Relaxed surfaces of Na2TaW5N8 (P63/mmc)

Miller indices refer to the conventional cell with roughly a = 2.9 Å, c = 46.2 Å. A slab's termination, or an adsorbate's site, needn't be the most stable one. Unless it was free, the lattice is the bulk crystal's, which may come from another functional.

A (0001) slab (32 N, 8 Na, 4 Ta and 20 W atoms), relaxed in RPBE with the first 59 atoms held:
64
Lattice="2.9232 0 0 0 5.0632 0 0 0 62.0314" pbc="T T F"
Na 1.462 4.216 6.386
N 1.462 0.842 8.007
N 0 3.375 7.994
W 0 0 9.21
W 1.462 2.532 9.21
N 1.462 0.844 10.611
N 0 3.375 10.611
W 0 0 12.088
W 1.462 2.532 12.088
N 0 1.688 13.566
N 1.462 4.219 13.566
W 0 0 14.967
W 1.462 2.532 14.967
N 0 1.688 16.193
N 1.462 4.219 16.193
Na 1.462 0.844 17.976
Na 0 3.375 17.976
N 0 0 19.75
N 1.462 2.532 19.75
W 0 1.688 20.974
W 1.462 4.219 20.974
N 0 0 22.405
N 1.462 2.532 22.405
Ta 0 1.688 23.871
Ta 1.462 4.219 23.871
N 0 0 25.337
N 1.462 2.532 25.337
W 0 1.688 26.768
W 1.462 4.219 26.768
N 0 0 27.992
N 1.462 2.532 27.992
Na 1.462 0.844 29.766
Na 0 3.375 29.766
N 0 1.688 31.549
N 1.462 4.219 31.549
W 0 0 32.775
W 1.462 2.532 32.775
N 0 1.688 34.176
N 1.462 4.219 34.176
W 0 0 35.654
W 1.462 2.532 35.654
N 1.462 0.844 37.131
N 0 3.375 37.131
W 0 0 38.532
W 1.462 2.532 38.532
N 1.462 0.844 39.759
N 0 3.375 39.759
Na 0 1.688 41.542
Na 1.462 4.219 41.542
N 0 0 43.315
N 1.462 2.532 43.315
W 1.462 0.844 44.54
W 0 3.375 44.54
N 0 0 45.971
N 1.462 2.532 45.971
Ta 1.462 0.844 47.437
Ta 0 3.375 47.437
N 0 0 48.903
N 1.462 2.532 48.903
W 1.462 0.836 50.332
W 0 3.384 50.359
N 0 0.002 51.542
N 1.462 2.53 51.559
Na 0 1.684 53.167

A (0001) slab with O added as an adsorbate (64 N, 16 Na, 1 O, 8 Ta and 40 W atoms), relaxed in RPBE with the first 118 atoms held:
129
Lattice="2.9232 5.0632 0 -2.9232 5.0632 0 0 0 62.0314" pbc="T T F"
Na 0 1.691 6.377
Na 0 6.754 6.377
N 0 0.002 7.999
N -1.462 2.531 7.986
N 1.462 2.531 7.986
N 0 5.065 7.999
W 0 3.375 9.198
W -1.462 5.907 9.198
W 1.462 5.907 9.198
W 0 8.439 9.198
N 0 0 10.629
N -1.462 2.532 10.629
N 1.462 2.532 10.629
N 0 5.063 10.629
Ta 0 3.375 12.095
Ta -1.462 5.907 12.095
Ta 1.462 5.907 12.095
Ta 0 8.439 12.095
N 0 0 13.561
N -1.462 2.532 13.561
N 1.462 2.532 13.561
N 0 5.063 13.561
W 0 3.375 14.992
W -1.462 5.907 14.992
W 1.462 5.907 14.992
W 0 8.439 14.992
N 0 0 16.216
N -1.462 2.532 16.216
N 1.462 2.532 16.216
N 0 5.063 16.216
Na 0 1.688 17.989
Na -1.462 4.219 17.989
Na 1.462 4.219 17.989
Na 0 6.751 17.989
N 0 3.375 19.772
N -1.462 5.907 19.772
N 1.462 5.907 19.772
N 0 8.439 19.772
W 0 0 20.999
W -1.462 2.532 20.999
W 1.462 2.532 20.999
W 0 5.063 20.999
N 0 3.375 22.4
N -1.462 5.907 22.4
N 1.462 5.907 22.4
N 0 8.439 22.4
W 0 0 23.878
W -1.462 2.532 23.878
W 1.462 2.532 23.878
W 0 5.063 23.878
N 0 1.688 25.355
N -1.462 4.219 25.355
N 1.462 4.219 25.355
N 0 6.751 25.355
W 0 0 26.756
W -1.462 2.532 26.756
W 1.462 2.532 26.756
W 0 5.063 26.756
N 0 1.688 27.983
N -1.462 4.219 27.983
N 1.462 4.219 27.983
N 0 6.751 27.983
Na 0 3.375 29.766
Na -1.462 5.907 29.766
Na 1.462 5.907 29.766
Na 0 8.439 29.766
N 0 0 31.539
N -1.462 2.532 31.539
N 1.462 2.532 31.539
N 0 5.063 31.539
W 0 1.688 32.763
W -1.462 4.219 32.763
W 1.462 4.219 32.763
W 0 6.751 32.763
N 0 0 34.195
N -1.462 2.532 34.195
N 1.462 2.532 34.195
N 0 5.063 34.195
Ta 0 1.688 35.66
Ta -1.462 4.219 35.66
Ta 1.462 4.219 35.66
Ta 0 6.751 35.66
N 0 0 37.126
N -1.462 2.532 37.126
N 1.462 2.532 37.126
N 0 5.063 37.126
W 0 1.688 38.557
W -1.462 4.219 38.557
W 1.462 4.219 38.557
W 0 6.751 38.557
N 0 0 39.782
N -1.462 2.532 39.782
N 1.462 2.532 39.782
N 0 5.063 39.782
Na 0 3.375 41.555
Na -1.462 5.907 41.555
Na 1.462 5.907 41.555
Na 0 8.439 41.555
N 0 1.688 43.338
N -1.462 4.219 43.338
N 1.462 4.219 43.338
N 0 6.751 43.338
W 0 0 44.565
W -1.462 2.532 44.565
W 1.462 2.532 44.565
W 0 5.063 44.565
N 0 1.688 45.966
N -1.462 4.219 45.966
N 1.462 4.219 45.966
N 0 6.751 45.966
W 0 0 47.443
W -1.462 2.532 47.443
W 1.462 2.532 47.443
W 0 5.063 47.443
N 0 3.375 48.921
N -1.462 5.907 48.921
N 1.462 5.907 48.921
N 0 8.439 48.921
W -1.462 2.547 50.323
W 1.462 2.532 50.296
W -2.91 5.056 50.323
W -0.013 5.056 50.323
N 0.006 3.372 51.531
N -1.462 5.915 51.53
N -0.006 8.435 51.531
N 1.462 5.907 51.636
O 1.462 5.906 52.977
Na 1.462 2.534 53.241
Na -1.462 4.221 53.152

A (0001) slab with O added as an adsorbate (64 N, 16 Na, 1 O, 8 Ta and 40 W atoms), relaxed in RPBE with the first 118 atoms held:
129
Lattice="2.9232 5.0632 0 -2.9232 5.0632 0 0 0 62.0314" pbc="T T F"
Na -1.462 4.216 6.386
Na 1.462 4.216 6.386
N 0 3.375 7.994
N -1.462 5.905 8.007
N 1.462 5.905 8.007
N 0 8.439 7.994
W 0 0 9.21
W -1.462 2.532 9.21
W 1.462 2.532 9.21
W 0 5.063 9.21
N 0 3.375 10.611
N -1.462 5.907 10.611
N 1.462 5.907 10.611
N 0 8.439 10.611
W 0 0 12.088
W -1.462 2.532 12.088
W 1.462 2.532 12.088
W 0 5.063 12.088
N 0 1.688 13.566
N -1.462 4.219 13.566
N 1.462 4.219 13.566
N 0 6.751 13.566
W 0 0 14.967
W -1.462 2.532 14.967
W 1.462 2.532 14.967
W 0 5.063 14.967
N 0 1.688 16.193
N -1.462 4.219 16.193
N 1.462 4.219 16.193
N 0 6.751 16.193
Na 0 3.375 17.976
Na -1.462 5.907 17.976
Na 1.462 5.907 17.976
Na 0 8.439 17.976
N 0 0 19.75
N -1.462 2.532 19.75
N 1.462 2.532 19.75
N 0 5.063 19.75
W 0 1.688 20.974
W -1.462 4.219 20.974
W 1.462 4.219 20.974
W 0 6.751 20.974
N 0 0 22.405
N -1.462 2.532 22.405
N 1.462 2.532 22.405
N 0 5.063 22.405
Ta 0 1.688 23.871
Ta -1.462 4.219 23.871
Ta 1.462 4.219 23.871
Ta 0 6.751 23.871
N 0 0 25.337
N -1.462 2.532 25.337
N 1.462 2.532 25.337
N 0 5.063 25.337
W 0 1.688 26.768
W -1.462 4.219 26.768
W 1.462 4.219 26.768
W 0 6.751 26.768
N 0 0 27.992
N -1.462 2.532 27.992
N 1.462 2.532 27.992
N 0 5.063 27.992
Na 0 3.375 29.766
Na -1.462 5.907 29.766
Na 1.462 5.907 29.766
Na 0 8.439 29.766
N 0 1.688 31.549
N -1.462 4.219 31.549
N 1.462 4.219 31.549
N 0 6.751 31.549
W 0 0 32.775
W -1.462 2.532 32.775
W 1.462 2.532 32.775
W 0 5.063 32.775
N 0 1.688 34.176
N -1.462 4.219 34.176
N 1.462 4.219 34.176
N 0 6.751 34.176
W 0 0 35.654
W -1.462 2.532 35.654
W 1.462 2.532 35.654
W 0 5.063 35.654
N 0 3.375 37.131
N -1.462 5.907 37.131
N 1.462 5.907 37.131
N 0 8.439 37.131
W 0 0 38.532
W -1.462 2.532 38.532
W 1.462 2.532 38.532
W 0 5.063 38.532
N 0 3.375 39.759
N -1.462 5.907 39.759
N 1.462 5.907 39.759
N 0 8.439 39.759
Na 0 1.688 41.542
Na -1.462 4.219 41.542
Na 1.462 4.219 41.542
Na 0 6.751 41.542
N 0 0 43.315
N -1.462 2.532 43.315
N 1.462 2.532 43.315
N 0 5.063 43.315
W 0 3.375 44.54
W -1.462 5.907 44.54
W 1.462 5.907 44.54
W 0 8.439 44.54
N 0 0 45.971
N -1.462 2.532 45.971
N 1.462 2.532 45.971
N 0 5.063 45.971
Ta 0 3.375 47.437
Ta -1.462 5.907 47.437
Ta 1.462 5.907 47.437
Ta 0 8.439 47.437
N 0 0 48.903
N -1.462 2.532 48.903
N 1.462 2.532 48.903
N 0 5.063 48.903
W 0 3.361 50.338
W -1.474 5.914 50.338
W 1.474 5.914 50.338
W 0 8.438 50.309
N -1.455 7.599 51.541
N 1.455 7.599 51.541
N 0 10.117 51.541
N 0 5.063 51.652
O 0 5.064 52.995
Na 0 1.684 53.166
Na 0 8.434 53.255

A (0001) slab (64 N, 16 Na, 8 Ta and 40 W atoms), relaxed in RPBE with the first 118 atoms held:
128
Lattice="2.9232 5.0632 0 -2.9232 5.0632 0 0 0 62.0314" pbc="T T F"
Na 0 1.691 6.377
Na 0 6.754 6.377
N 0 0.002 7.999
N -1.462 2.531 7.986
N 1.462 2.531 7.986
N 0 5.065 7.999
W 0 3.375 9.198
W -1.462 5.907 9.198
W 1.462 5.907 9.198
W 0 8.439 9.198
N 0 0 10.629
N -1.462 2.532 10.629
N 1.462 2.532 10.629
N 0 5.063 10.629
Ta 0 3.375 12.095
Ta -1.462 5.907 12.095
Ta 1.462 5.907 12.095
Ta 0 8.439 12.095
N 0 0 13.561
N -1.462 2.532 13.561
N 1.462 2.532 13.561
N 0 5.063 13.561
W 0 3.375 14.992
W -1.462 5.907 14.992
W 1.462 5.907 14.992
W 0 8.439 14.992
N 0 0 16.216
N -1.462 2.532 16.216
N 1.462 2.532 16.216
N 0 5.063 16.216
Na 0 1.688 17.989
Na -1.462 4.219 17.989
Na 1.462 4.219 17.989
Na 0 6.751 17.989
N 0 3.375 19.772
N -1.462 5.907 19.772
N 1.462 5.907 19.772
N 0 8.439 19.772
W 0 0 20.999
W -1.462 2.532 20.999
W 1.462 2.532 20.999
W 0 5.063 20.999
N 0 3.375 22.4
N -1.462 5.907 22.4
N 1.462 5.907 22.4
N 0 8.439 22.4
W 0 0 23.878
W -1.462 2.532 23.878
W 1.462 2.532 23.878
W 0 5.063 23.878
N 0 1.688 25.355
N -1.462 4.219 25.355
N 1.462 4.219 25.355
N 0 6.751 25.355
W 0 0 26.756
W -1.462 2.532 26.756
W 1.462 2.532 26.756
W 0 5.063 26.756
N 0 1.688 27.983
N -1.462 4.219 27.983
N 1.462 4.219 27.983
N 0 6.751 27.983
Na 0 3.375 29.766
Na -1.462 5.907 29.766
Na 1.462 5.907 29.766
Na 0 8.439 29.766
N 0 0 31.539
N -1.462 2.532 31.539
N 1.462 2.532 31.539
N 0 5.063 31.539
W 0 1.688 32.763
W -1.462 4.219 32.763
W 1.462 4.219 32.763
W 0 6.751 32.763
N 0 0 34.195
N -1.462 2.532 34.195
N 1.462 2.532 34.195
N 0 5.063 34.195
Ta 0 1.688 35.66
Ta -1.462 4.219 35.66
Ta 1.462 4.219 35.66
Ta 0 6.751 35.66
N 0 0 37.126
N -1.462 2.532 37.126
N 1.462 2.532 37.126
N 0 5.063 37.126
W 0 1.688 38.557
W -1.462 4.219 38.557
W 1.462 4.219 38.557
W 0 6.751 38.557
N 0 0 39.782
N -1.462 2.532 39.782
N 1.462 2.532 39.782
N 0 5.063 39.782
Na 0 3.375 41.555
Na -1.462 5.907 41.555
Na 1.462 5.907 41.555
Na 0 8.439 41.555
N 0 1.688 43.338
N -1.462 4.219 43.338
N 1.462 4.219 43.338
N 0 6.751 43.338
W 0 0 44.565
W -1.462 2.532 44.565
W 1.462 2.532 44.565
W 0 5.063 44.565
N 0 1.688 45.966
N -1.462 4.219 45.966
N 1.462 4.219 45.966
N 0 6.751 45.966
W 0 0 47.443
W -1.462 2.532 47.443
W 1.462 2.532 47.443
W 0 5.063 47.443
N 0 3.375 48.921
N -1.462 5.907 48.921
N 1.462 5.907 48.921
N 0 8.439 48.921
W 1.462 2.532 50.312
W 0.009 5.069 50.337
W 2.914 5.069 50.337
W 1.462 7.584 50.337
N 0.006 3.372 51.543
N -1.462 5.915 51.543
N 1.462 5.907 51.528
N -0.006 8.435 51.543
Na -1.462 4.22 53.16
Na 1.462 2.532 53.258
